Relaxed point defects in Ga2MgGeP4 (Pmn21)

Each is one defect in a periodic cell, named by the atoms that it adds and removes. Nearby atoms may have rearranged, and its site needn't be the most stable one. Unless it was free, the lattice is the bulk crystal's, which may come from another functional.

P in place of one Mg atom (Ga16Ge8Mg7P33, charge +1), loosely relaxed in r2SCAN:
64
Lattice="7.8604 6.7176 -6.4142 7.8604 -6.7176 -6.4142 -7.8604 6.7176 -6.4142" pbc="T T T"
P 7.86 5.689 -16.692
Ga 5.943 4.442 -16.008
Ga 9.777 4.441 -16.007
Mg 3.957 7.794 -16.028
P 2.056 4.508 -13.728
P 1.932 11.12 -13.667
P 7.858 1.033 -13.58
P 5.847 4.371 -13.64
P 9.873 4.371 -13.64
P 3.856 1.047 -13.528
P 11.863 1.047 -13.528
P 3.966 7.785 -13.51
Mg 7.86 5.687 -12.87
Ga 5.822 2.143 -12.778
Ga 9.897 2.142 -12.778
Ga 1.963 2.319 -12.841
Ge 3.967 5.519 -12.839
Mg 0 5.604 -12.81
Ga 1.957 8.912 -12.823
Mg 0 12.417 -12.794
P 3.854 -1.276 -10.491
P 11.864 -1.276 -10.492
P 7.859 -1.021 -10.55
P -1.881 2.3 -10.45
P 1.88 2.3 -10.451
P 3.945 5.422 -10.491
P 5.966 2.262 -10.43
P 9.754 2.262 -10.43
P -1.854 8.946 -10.419
P 1.851 8.946 -10.419
P -0.001 5.601 -10.284
P 7.86 5.706 -10.343
Ga 5.854 -2.237 -9.714
Ga 9.864 -2.236 -9.715
Ge 7.86 1.211 -9.666
Mg 3.903 1.077 -9.614
Ge 0 1.224 -9.624
Ga -1.979 4.484 -9.572
Ga 1.978 4.484 -9.572
Ga 5.944 4.484 -9.625
Ga 9.777 4.484 -9.625
Ge -0.001 7.8 -9.599
Mg 3.937 7.786 -9.643
P 7.86 -5.393 -7.284
P 5.804 -2.21 -7.313
P 7.86 1.203 -7.32
P -0.001 1.369 -7.291
P 5.928 4.402 -7.252
P -2.17 4.592 -7.173
P 2.169 4.592 -7.175
P 3.894 1.067 -7.096
P -0.002 5.544 -6.473
Ga 5.896 -4.399 -6.426
Ge 3.893 -1.199 -6.426
Ga 5.902 2.194 -6.408
Ga -1.973 2.324 -6.408
Ga 1.974 2.324 -6.409
Ge -4.112 5.545 -6.403
Ge 4.112 5.545 -6.404
P 3.914 -1.295 -4.077
P -1.879 2.277 -4.048
P 1.877 2.277 -4.048
Mg 3.921 1.069 -3.228
Ge -0.001 1.214 -3.205

P in place of one Mg atom (Ga16Ge8Mg7P33, charge +2, atomic moments summing to 0.5 μB), loosely relaxed in r2SCAN:
64
Lattice="7.8604 6.7176 -6.4142 7.8604 -6.7176 -6.4142 -7.8604 6.7176 -6.4142" pbc="T T T"
P 7.859 5.68 -16.732
Ga 5.944 4.455 -16.025
Ga 9.774 4.455 -16.026
Mg 3.947 7.798 -16.018
P 5.848 4.39 -13.654
P 9.872 4.39 -13.655
P 2.049 4.494 -13.712
P 2.057 11.127 -13.66
P 7.859 1.066 -13.6
P 3.884 1.059 -13.532
P 11.835 1.06 -13.532
P 3.971 7.782 -13.502
Ga 5.819 2.185 -12.781
Ga 9.9 2.185 -12.782
Ga 1.959 2.298 -12.827
Ge 3.963 5.516 -12.842
Mg 7.86 5.652 -12.823
Ga 1.98 8.921 -12.818
P 3.885 -1.274 -10.479
P 11.833 -1.274 -10.479
P 7.86 -1.02 -10.521
P 3.928 5.42 -10.495
P -1.881 2.285 -10.442
P 1.88 2.285 -10.442
P 5.959 2.273 -10.437
P 9.761 2.273 -10.437
P -1.864 8.958 -10.423
P 1.863 8.958 -10.423
P -0.001 5.637 -10.336
P 7.86 5.685 -10.297
Ga 5.855 -2.26 -9.683
Ga 9.865 -2.261 -9.683
Ge 7.86 1.245 -9.677
Mg 3.912 1.08 -9.603
Ge 0 1.199 -9.633
Ga -1.938 4.485 -9.629
Ga 1.936 4.485 -9.629
Ga 5.913 4.484 -9.614
Ga 9.805 4.485 -9.614
Ge 0 7.826 -9.63
Mg 3.934 7.78 -9.647
P 7.86 -5.424 -7.265
P 5.809 -2.224 -7.298
P -0.001 1.303 -7.296
P 7.86 1.263 -7.337
P 5.803 4.41 -7.245
P -2.045 4.562 -7.193
P 2.045 4.562 -7.193
P 3.89 1.065 -7.088
Ga 5.901 -4.42 -6.413
Ge 3.897 -1.201 -6.428
Mg 7.86 -1.069 -6.443
Ga 5.88 2.204 -6.403
Ga -1.937 2.271 -6.386
Ga 1.936 2.271 -6.387
Ge -4.005 5.578 -6.379
P 0 5.612 -6.444
Ge 4.004 5.578 -6.379
Mg 7.86 5.633 -6.434
P 3.93 -1.297 -4.081
P -1.871 2.263 -4.033
P 1.87 2.262 -4.033
Mg 3.926 1.063 -3.233
Ge -0.001 1.197 -3.179

P in place of one Ga atom (Ga15Ge8Mg8P33, charge +1, atomic moments summing to 0.5 μB), loosely relaxed in r2SCAN:
64
Lattice="7.8604 6.7176 -6.4142 7.8604 -6.7176 -6.4142 -7.8604 6.7176 -6.4142" pbc="T T T"
P 7.863 5.667 -16.747
Ga 5.912 4.47 -16.039
Ga 9.809 4.474 -16.022
P 7.876 1.261 -13.695
P 5.835 4.462 -13.659
P 9.898 4.456 -13.652
P 2.042 11.175 -13.664
P 2.061 4.312 -13.603
P 11.768 1.031 -13.529
P 3.964 1.113 -13.478
P 3.903 7.72 -13.519
P 1.987 2.207 -12.851
Ga 9.838 2.246 -12.827
Ga 5.96 2.283 -12.799
Ge 3.959 5.487 -12.792
Mg 7.871 5.694 -12.84
Ga 1.976 8.966 -12.815
P 1.885 2.304 -10.571
P 3.926 -1.283 -10.489
P 11.783 -1.302 -10.482
P -1.901 2.282 -10.456
P 9.751 2.272 -10.451
P 3.954 5.432 -10.473
P 6.014 2.269 -10.438
P -1.87 8.982 -10.445
P 1.88 8.991 -10.445
P 7.882 -1.063 -10.282
P -0.008 5.677 -10.321
P 7.864 5.681 -10.3
Mg 3.951 1.081 -9.673
Ge -0.019 1.185 -9.695
Ga 9.815 -2.307 -9.633
Ga 5.91 -2.246 -9.625
Mg 11.783 1.059 -9.629
Ge 7.89 1.183 -9.61
Ga -1.96 4.487 -9.618
Ga 1.95 4.523 -9.641
Ga 5.93 4.465 -9.594
Ga 9.82 4.474 -9.623
Mg -3.919 7.8 -9.624
Mg 3.936 7.805 -9.635
Ge 0.008 7.908 -9.617
P 7.839 -5.353 -7.258
P 5.78 -2.271 -7.255
P 0.011 1.327 -7.349
P 7.874 1.259 -7.275
P 2.053 4.434 -7.264
P -2.077 4.475 -7.245
P 5.817 4.457 -7.23
P 3.933 1.053 -7.136
Ga 5.798 -4.455 -6.401
Ge 3.916 -1.178 -6.423
Mg 7.834 -1.113 -6.424
Ga -1.998 2.244 -6.441
Ga 1.995 2.239 -6.437
Ga 5.891 2.241 -6.411
Ge -3.956 5.539 -6.399
Ge 3.923 5.518 -6.414
Mg 0.003 5.622 -6.407
Mg 7.863 5.668 -6.436
P 3.929 -1.271 -4.083
P 1.883 2.233 -4.059
P -1.877 2.275 -4.057
Ge -0.004 1.197 -3.219

Mg in place of one P atom (Ga16Ge8Mg9P31, charge +1), loosely relaxed in r2SCAN:
64
Lattice="7.8604 6.7176 -6.4142 7.8604 -6.7176 -6.4142 -7.8604 6.7176 -6.4142" pbc="T T T"
P 7.875 5.627 -16.674
Ga 9.816 4.44 -16.051
Mg 3.995 7.803 -16.074
Ga 5.935 4.44 -16.008
P 7.92 1.271 -13.725
P 9.943 4.411 -13.673
P 2.079 11.183 -13.653
P 4.133 0.922 -13.638
P 2.061 4.328 -13.614
P 5.802 4.42 -13.642
P 11.81 0.988 -13.483
P 3.931 7.745 -13.536
Ge 3.906 5.515 -12.854
Ga 2.003 8.981 -12.856
Ga 5.942 2.222 -12.82
Ga 9.883 2.234 -12.819
Mg 7.879 5.557 -12.787
Mg 0.034 12.387 -12.783
Ga 2.385 2.097 -12.655
Mg 0.426 3.224 -11.506
P 3.895 -1.199 -10.48
P 9.727 2.263 -10.452
P 3.981 5.417 -10.501
P -1.855 8.95 -10.495
P 1.935 8.955 -10.485
P 11.806 -1.305 -10.445
P -1.649 2.204 -10.408
P 5.866 2.244 -10.447
P 7.842 -1.036 -10.292
P 0.021 5.602 -10.341
P 7.881 5.691 -10.263
Mg 3.457 1.26 -9.84
Ga 5.878 -2.199 -9.589
Ga 9.794 -2.232 -9.586
Ge 7.808 1.203 -9.646
Ga -1.978 4.408 -9.575
Ga 5.963 4.449 -9.596
Ga 9.824 4.472 -9.611
Mg 3.961 7.787 -9.588
Ge 0.043 7.951 -9.648
Ge 0.38 1.113 -9.427
Ga 2.057 4.758 -9.443
P 7.857 1.369 -7.325
P 7.989 -5.385 -7.215
P 5.839 -2.299 -7.205
P 3.879 1.049 -7.209
P -2.015 4.361 -7.212
P 2.058 4.411 -7.165
P 5.837 4.456 -7.223
P -0.032 1.193 -7.138
Mg 7.89 -0.953 -6.578
Ge 3.939 -1.193 -6.451
Ga 5.837 2.237 -6.462
Ga 5.887 -4.556 -6.415
Ge -3.871 5.472 -6.407
Ge 3.962 5.483 -6.357
Mg -0.016 5.639 -6.403
Ga -1.986 2.176 -6.343
Ga 1.936 2.158 -6.337
P 3.954 -1.325 -4.111
P -1.886 2.291 -3.977
P 1.891 2.279 -3.985
Mg 3.949 1.039 -3.293
Ge 0.01 1.221 -3.148

Mg in place of one P atom (Ga16Ge8Mg9P31, charge +3), loosely relaxed in r2SCAN:
64
Lattice="7.8604 6.7176 -6.4142 7.8604 -6.7176 -6.4142 -7.8604 6.7176 -6.4142" pbc="T T T"
P 7.901 5.69 -16.664
Ga 9.806 4.439 -16.021
Ga 5.93 4.516 -15.984
Mg 3.954 7.798 -16.047
P 7.892 1.282 -13.711
Ga 2.179 2.116 -13.703
P 9.931 4.427 -13.656
P 2.052 11.165 -13.659
P 4.117 0.949 -13.565
P 1.985 4.436 -13.562
P 5.784 4.452 -13.627
P 11.766 0.999 -13.492
P 3.936 7.733 -13.515
Ga 5.948 2.28 -12.799
Ga 9.85 2.252 -12.808
Ge 3.918 5.522 -12.793
Mg 7.876 5.629 -12.846
Ga 2.024 8.976 -12.828
Mg 0.02 12.301 -12.752
Mg 0.326 3.287 -11.673
P 3.889 -1.254 -10.479
P 3.909 5.345 -10.462
P -1.832 9.025 -10.467
P 1.923 8.961 -10.463
P 11.775 -1.303 -10.419
P -1.718 2.227 -10.416
P 5.899 2.268 -10.436
P 9.724 2.266 -10.449
P 7.798 -1.022 -10.288
P -0.016 5.609 -10.312
P 7.843 5.651 -10.311
Ga 5.871 -2.236 -9.6
Ga 9.725 -2.186 -9.614
Mg 3.776 1.108 -9.623
Ge 0.346 1.234 -9.581
Ge 7.819 1.214 -9.635
Ga -2.008 4.429 -9.563
Ga 5.927 4.462 -9.571
Ga 9.792 4.466 -9.611
Mg 3.931 7.749 -9.601
Ge 0.031 7.97 -9.629
Ga 1.973 4.722 -9.388
P 7.861 -5.493 -7.273
P 7.868 1.427 -7.325
P 5.831 -2.299 -7.211
P 0.044 1.283 -7.237
P -2.054 4.397 -7.211
P 5.799 4.477 -7.207
P 3.929 1.043 -7.086
P 2.034 4.426 -7.097
Mg 7.772 -0.847 -6.515
Ga 5.789 -4.52 -6.4
Ge 3.932 -1.211 -6.409
Ga -1.967 2.201 -6.391
Ga 5.87 2.282 -6.419
Ge -3.933 5.46 -6.401
Mg -0.049 5.657 -6.393
Ga 1.993 2.182 -6.299
Ge 3.936 5.511 -6.333
P 3.922 -1.326 -4.083
P -1.924 2.27 -4.024
P 1.866 2.265 -3.886
Mg 4.026 1.028 -3.287
Ge -0.067 1.158 -3.223

Mg in place of one P atom (Ga16Ge8Mg9P31, charge -1), loosely relaxed in r2SCAN:
64
Lattice="7.8604 6.7176 -6.4142 7.8604 -6.7176 -6.4142 -7.8604 6.7176 -6.4142" pbc="T T T"
P 7.778 5.551 -16.675
Ga 9.787 4.452 -16.089
Mg 4.004 7.875 -16.082
Ga 5.834 4.4 -16.009
P 7.903 1.309 -13.716
P 9.922 4.438 -13.698
P 2.06 11.195 -13.66
P 2.049 4.297 -13.555
P 5.768 4.426 -13.639
P 11.828 1.051 -13.455
P 3.903 7.74 -13.545
Ga 1.975 8.982 -12.851
Ga 2.38 1.96 -12.752
Ga 5.931 2.236 -12.801
Ga 9.866 2.266 -12.815
Ge 3.892 5.51 -12.788
Mg 7.853 5.587 -12.824
Mg 0.006 12.401 -12.785
Mg 0.704 3.059 -11.249
P 3.852 -1.116 -10.499
P 3.98 5.522 -10.452
P -1.974 8.97 -10.518
P 1.868 8.97 -10.481
P 11.768 -1.238 -10.415
P -1.611 2.252 -10.422
P 5.81 2.263 -10.433
P 9.685 2.285 -10.442
P 7.827 -1.016 -10.314
P 0.083 5.682 -10.25
P 7.863 5.698 -10.3
Mg 3.236 1.406 -9.944
Ge -0.056 7.952 -9.66
Ga 5.841 -2.147 -9.624
Ge 7.759 1.211 -9.636
Ga -1.895 4.488 -9.606
Ga 5.916 4.49 -9.625
Ga 9.806 4.496 -9.62
Mg 3.908 7.833 -9.568
Ga 9.769 -2.22 -9.542
Ge 0.354 0.996 -9.462
Ga 2.103 4.366 -9.52
P 7.962 -5.39 -7.273
P 3.843 1.085 -7.253
P 7.829 1.328 -7.305
P -3.669 7.604 -7.313
P 5.82 -2.243 -7.242
P -0.024 1.228 -7.167
P -2.02 4.361 -7.23
P 2.081 4.475 -7.164
P 5.818 4.486 -7.234
Ge 3.914 -1.153 -6.483
Ga 5.803 2.264 -6.479
Ga 5.931 -4.478 -6.411
Mg 7.876 -0.999 -6.429
Ga -2.008 2.176 -6.372
Ga 1.94 2.254 -6.356
Ge -3.872 5.477 -6.424
Mg 0 5.657 -6.444
Ge 3.944 5.534 -6.335
P 3.955 -1.361 -4.144
P -1.939 2.337 -4.005
P 1.841 2.294 -3.994
Mg 3.884 1.001 -3.355
Ge -0.056 1.23 -3.186

Mg in place of one P atom (Ga16Ge8Mg9P31, charge +2, atomic moments summing to 0.5 μB), loosely relaxed in r2SCAN:
64
Lattice="7.8604 6.7176 -6.4142 7.8604 -6.7176 -6.4142 -7.8604 6.7176 -6.4142" pbc="T T T"
P 7.844 5.606 -16.651
Mg 3.987 7.833 -16.068
Ga 9.794 4.425 -16.036
Ga 5.876 4.45 -15.992
P 7.888 1.291 -13.704
Ga 2.189 2.15 -13.718
P 9.929 4.429 -13.664
P 2.051 11.17 -13.653
P 4.113 0.953 -13.573
P 5.78 4.443 -13.633
P 1.993 4.466 -13.57
P 11.788 1.023 -13.469
P 3.935 7.738 -13.531
Ga 5.947 2.278 -12.784
Ga 9.848 2.257 -12.803
Ge 3.936 5.53 -12.775
Mg 7.87 5.625 -12.846
Ga 2.015 8.971 -12.833
Mg 0.017 12.307 -12.74
Mg 0.47 3.241 -11.567
P 3.871 -1.212 -10.465
P -1.892 8.992 -10.476
P 1.899 8.958 -10.468
P 11.774 -1.271 -10.437
P -1.639 2.237 -10.398
P 5.863 2.27 -10.422
P 9.708 2.27 -10.44
P 3.951 5.441 -10.45
P 7.792 -1.011 -10.317
P 0.02 5.648 -10.273
P 7.858 5.666 -10.311
Mg 3.622 1.192 -9.654
Ga 5.864 -2.209 -9.6
Ga 9.728 -2.154 -9.614
Ge 7.795 1.215 -9.632
Ga -1.951 4.454 -9.565
Ga 5.925 4.479 -9.592
Ga 9.798 4.469 -9.606
Mg 3.911 7.789 -9.575
Ge 0 7.957 -9.631
Ge 0.379 1.11 -9.54
Ga 2.023 4.453 -9.539
P 7.876 -5.483 -7.263
P 7.857 1.402 -7.319
P 5.834 -2.283 -7.213
P 0.034 1.28 -7.205
P -2.053 4.405 -7.203
P 2.062 4.409 -7.171
P 5.809 4.482 -7.219
P 3.91 1.046 -7.104
Ga 5.829 -4.494 -6.376
Ge 3.929 -1.205 -6.422
Mg 7.765 -0.861 -6.437
Ga -1.981 2.204 -6.385
Ga 5.854 2.282 -6.431
Ge -3.934 5.47 -6.388
Ge 3.934 5.513 -6.355
Mg -0.007 5.643 -6.438
Ga 1.994 2.211 -6.296
P 3.94 -1.363 -4.094
P -1.94 2.296 -4.016
P 1.859 2.282 -3.876
Mg 3.991 0.988 -3.292
Ge -0.079 1.176 -3.218

Mg in place of one Ge atom (Ga16Ge7Mg9P32, charge -1, atomic moments summing to 0.5 μB), relaxed in r2SCAN:
64
Lattice="7.8604 6.7176 -6.4142 7.8604 -6.7176 -6.4142 -7.8604 6.7176 -6.4142" pbc="T T T"
P 7.857 5.471 -16.75
Ga 5.938 4.371 -16.07
Ga 9.783 4.377 -16.069
Mg 4.013 7.795 -16.065
P 7.861 1.295 -13.707
P 5.814 4.432 -13.677
P 9.907 4.434 -13.676
P 2.056 4.507 -13.676
P 2.051 11.167 -13.661
P 3.933 1.044 -13.519
P 11.787 1.043 -13.518
P 3.97 7.778 -13.531
Ga 2 2.31 -12.852
Ga 5.876 2.249 -12.824
Ga 9.844 2.25 -12.824
Ge 3.956 5.545 -12.844
Mg 0.001 5.662 -12.811
Mg 7.86 5.664 -12.841
Ga 2.001 8.955 -12.841
Mg 0 12.352 -12.802
P 3.898 -1.293 -10.493
P 11.822 -1.297 -10.494
P -1.881 2.374 -10.542
P 1.868 2.37 -10.541
P 3.974 5.462 -10.505
P -1.908 8.888 -10.471
P 1.911 8.895 -10.471
P 5.969 2.26 -10.448
P 9.753 2.258 -10.448
P 7.861 -1.029 -10.342
P 0.004 5.665 -10.291
P 7.864 5.669 -10.304
Mg 3.847 1.084 -9.653
Ga 5.903 -2.198 -9.62
Ga 9.819 -2.2 -9.619
Ge 7.861 1.184 -9.624
Ga -1.982 4.49 -9.624
Ga 1.995 4.486 -9.628
Ga 5.918 4.467 -9.615
Ga 9.811 4.466 -9.614
Mg 3.958 7.781 -9.611
Ge 0.005 7.89 -9.634
Mg -0.001 1.057 -9.544
P 7.86 -5.417 -7.272
P 5.807 -2.21 -7.262
P 7.86 1.294 -7.293
P -2.064 4.447 -7.24
P 2.067 4.445 -7.243
P 5.811 4.448 -7.247
P 3.89 1.059 -7.118
P -0.002 1.303 -7.128
Mg 0.002 5.643 -6.465
Ga 5.859 -4.408 -6.441
Ge 3.906 -1.173 -6.431
Ga 5.858 2.235 -6.427
Ge -3.933 5.529 -6.411
Ge 3.935 5.527 -6.412
Ga 1.945 2.25 -6.342
Ga -1.947 2.25 -6.341
P 3.892 -1.259 -4.092
P -1.89 2.309 -3.98
P 1.89 2.306 -3.98
Mg 3.904 1.061 -3.197
Ge 0 1.203 -3.194

Ge in place of one Ga atom (Ga15Ge9Mg8P32, charge -1), loosely relaxed in r2SCAN:
64
Lattice="7.8604 6.7176 -6.4142 7.8604 -6.7176 -6.4142 -7.8604 6.7176 -6.4142" pbc="T T T"
P 7.874 5.686 -16.733
Ga 5.925 4.482 -16.022
Ga 9.821 4.474 -16.035
Mg 3.931 7.79 -16.031
P 7.893 1.287 -13.695
P 9.917 4.448 -13.661
P 2.053 11.203 -13.662
P 4.103 1.044 -13.556
P 2.079 4.353 -13.623
P 5.822 4.449 -13.646
P 11.743 1.045 -13.539
P 3.921 7.755 -13.512
Ge 1.997 2.086 -12.864
Mg 7.869 5.669 -12.87
Ga 5.951 2.25 -12.809
Ga 9.848 2.242 -12.829
Ge 3.929 5.5 -12.816
Ga 1.98 8.985 -12.831
P 3.937 -1.274 -10.496
P 11.797 -1.292 -10.474
P -1.899 2.281 -10.463
P 9.756 2.278 -10.451
P 3.931 5.424 -10.479
P -1.87 9.001 -10.456
P 1.883 8.989 -10.453
P 1.904 2.314 -10.445
P 5.992 2.26 -10.447
P 7.878 -1.063 -10.288
P 0.004 5.689 -10.322
P 7.852 5.654 -10.345
Ge 0.011 1.221 -9.662
Ga 9.824 -2.291 -9.6
Ga 5.906 -2.248 -9.613
Mg 3.936 1.083 -9.627
Ge 7.881 1.187 -9.621
Ga -1.946 4.492 -9.629
Ga 1.936 4.5 -9.59
Ga 5.917 4.466 -9.616
Ga 9.805 4.479 -9.62
Mg 3.935 7.792 -9.645
Ge 0.002 7.916 -9.616
P 7.693 -5.441 -7.314
P 0.002 1.311 -7.318
P 7.87 1.271 -7.28
P -2.034 4.479 -7.264
P 5.793 -2.278 -7.237
P 2.046 4.464 -7.222
P 5.816 4.466 -7.248
P 3.927 1.057 -7.097
Ga -1.993 2.27 -6.45
Ga 5.769 -4.484 -6.413
Ge 3.924 -1.182 -6.42
Mg 7.878 -1.114 -6.439
Ga 1.973 2.256 -6.403
Ga 5.888 2.258 -6.419
Ge -3.894 5.546 -6.427
Ge 3.931 5.537 -6.405
Mg -0.001 5.663 -6.403
Mg 7.847 5.665 -6.43
P 3.927 -1.278 -4.084
P -1.904 2.283 -4.08
P 1.847 2.228 -4.02
Mg 3.948 1.081 -3.237
Ge -0.075 1.16 -3.221

Ga in place of one Mg atom (Ga41Ge20Mg19P80, charge +1), relaxed in r2SCAN:
160
Lattice="15.7209 0 0 7.8604 -6.7176 -12.8284 7.8604 13.4352 -6.4142" pbc="T T T"
P 13.841 2.273 -16.866
P 17.601 2.273 -16.865
P 21.702 2.278 -16.872
P 25.462 2.278 -16.871
P 19.654 5.433 -16.916
P 27.508 5.433 -16.915
P 15.722 5.678 -16.731
P 23.582 5.679 -16.712
Mg 19.659 7.793 -16.057
Mg 27.504 7.792 -16.057
Mg 19.654 1.08 -16.043
Mg 27.511 1.08 -16.043
Ge 15.72 1.202 -16.038
Ge 23.582 1.205 -16.047
Ga 13.771 4.479 -16.04
Ga 17.671 4.478 -16.04
Ga 21.632 4.479 -16.031
Ga 25.531 4.478 -16.03
Ge 15.72 7.913 -16.04
Ge 23.581 7.921 -16.039
P 9.911 -2.271 -13.656
P 13.67 -2.267 -13.652
P 21.528 -2.271 -13.657
P 15.72 1.286 -13.699
P 23.581 1.309 -13.705
P 17.77 4.448 -13.665
P 13.669 4.45 -13.667
P 21.524 4.463 -13.655
P 25.636 4.463 -13.653
P 15.719 7.992 -13.698
P 23.58 8.029 -13.7
P 17.769 -2.268 -13.65
P 11.79 1.049 -13.514
P 19.65 1.048 -13.514
P 11.804 7.789 -13.529
P 19.635 7.789 -13.529
Mg 23.581 -1.06 -12.878
Ga 9.839 -4.472 -12.818
Ga 13.748 -4.482 -12.842
Ga 17.694 -4.481 -12.84
Ga 21.602 -4.473 -12.818
Ge 11.785 -1.193 -12.83
Ge 19.656 -1.193 -12.83
Mg 15.72 -1.07 -12.829
Ga 13.743 2.246 -12.825
Ga 17.699 2.246 -12.824
Ga 21.599 2.25 -12.821
Ga 25.564 2.25 -12.822
Ge 11.803 5.537 -12.836
Ge 19.639 5.536 -12.836
Mg 15.721 5.628 -12.835
Mg 23.581 5.661 -12.846
Ga 13.767 8.966 -12.816
Ga 17.674 8.964 -12.815
Ga 21.592 8.964 -12.822
Ga 25.571 8.964 -12.821
P 13.846 -4.445 -10.465
P 17.595 -4.445 -10.463
P 11.78 -1.281 -10.481
P 19.662 -1.282 -10.481
P 13.846 2.278 -10.451
P 17.596 2.278 -10.45
P 11.786 5.435 -10.494
P 19.656 5.435 -10.495
P 13.841 8.98 -10.45
P 21.702 8.995 -10.453
P 25.462 8.995 -10.453
P 9.74 -4.436 -10.435
P 21.701 -4.437 -10.435
P 9.734 2.27 -10.436
P 21.708 2.271 -10.435
P 17.602 8.979 -10.449
P 7.861 -1.039 -10.347
P 15.721 -1.047 -10.301
P 15.721 5.672 -10.312
P 23.582 5.686 -10.321
Ga 9.784 -2.227 -9.627
Ga 13.765 -2.244 -9.626
Ga 17.677 -2.244 -9.625
Ga 21.658 -2.226 -9.627
Mg 11.798 1.084 -9.641
Mg 19.644 1.083 -9.641
Ge 7.859 1.173 -9.627
Ge 15.72 1.197 -9.625
Ga 9.801 4.482 -9.623
Ga 13.768 4.48 -9.619
Ga 17.674 4.479 -9.619
Ga 21.641 4.483 -9.623
Mg 11.781 7.79 -9.628
Mg 19.662 7.789 -9.628
Ge 15.72 7.906 -9.619
Ge 23.581 7.922 -9.623
Ga 9.798 11.195 -9.618
Ga 13.752 11.183 -9.644
Ga 17.69 11.182 -9.644
Ga 21.645 11.196 -9.617
P 13.608 -2.271 -7.25
P 15.72 1.268 -7.285
P 7.859 8.009 -7.285
P 15.72 7.996 -7.284
P 13.683 11.169 -7.27
P 17.756 11.167 -7.27
P 17.833 -2.272 -7.249
P 5.902 -2.211 -7.213
P 9.819 -2.213 -7.212
P 7.859 1.174 -7.237
P 9.889 4.431 -7.248
P 13.663 4.447 -7.245
P 17.777 4.445 -7.245
P 21.551 4.433 -7.248
P 9.916 11.164 -7.246
P 21.523 11.165 -7.247
P 11.795 1.06 -7.114
P 19.645 1.061 -7.114
P 11.784 7.755 -7.108
P 19.655 7.754 -7.108
Ge 11.762 -1.156 -6.398
Ge 19.682 -1.155 -6.399
Ga 7.862 -1.073 -6.407
Mg 15.722 -1.102 -6.445
Ga 5.866 2.229 -6.401
Ga 9.856 2.229 -6.4
Ga 13.755 2.247 -6.407
Ga 17.687 2.246 -6.406
Ge 11.78 5.511 -6.417
Ge 19.661 5.511 -6.417
Mg 15.721 5.637 -6.42
Mg 7.861 5.655 -6.418
Ga 9.842 8.959 -6.409
Ga 13.74 8.959 -6.419
Ga 17.702 8.958 -6.418
Ga 21.6 8.959 -6.411
Ge 11.798 12.241 -6.43
Ge 19.643 12.241 -6.43
Mg 7.86 12.355 -6.426
Mg 15.721 12.35 -6.4
P 3.924 -1.266 -4.068
P 11.798 -1.266 -4.068
P 11.79 5.434 -4.076
P 19.652 5.434 -4.076
P 7.861 -1.048 -3.992
P 5.973 2.284 -4.036
P 9.75 2.284 -4.036
P 13.845 2.276 -4.036
P 17.598 2.276 -4.035
P 15.721 -1.037 -3.914
P 7.861 5.679 -3.897
P 15.722 5.678 -3.896
Ge 7.861 1.216 -3.251
Mg 3.924 1.093 -3.201
Mg 11.8 1.093 -3.2
Ge 15.721 1.2 -3.206
Ga 5.913 4.493 -3.196
Ga 9.809 4.492 -3.195
Ga 13.773 4.48 -3.203
Ga 17.669 4.479 -3.203
P 7.86 1.251 -0.908
P 15.719 1.281 -0.862
P 3.928 1.049 -0.684
P 11.79 1.048 -0.684
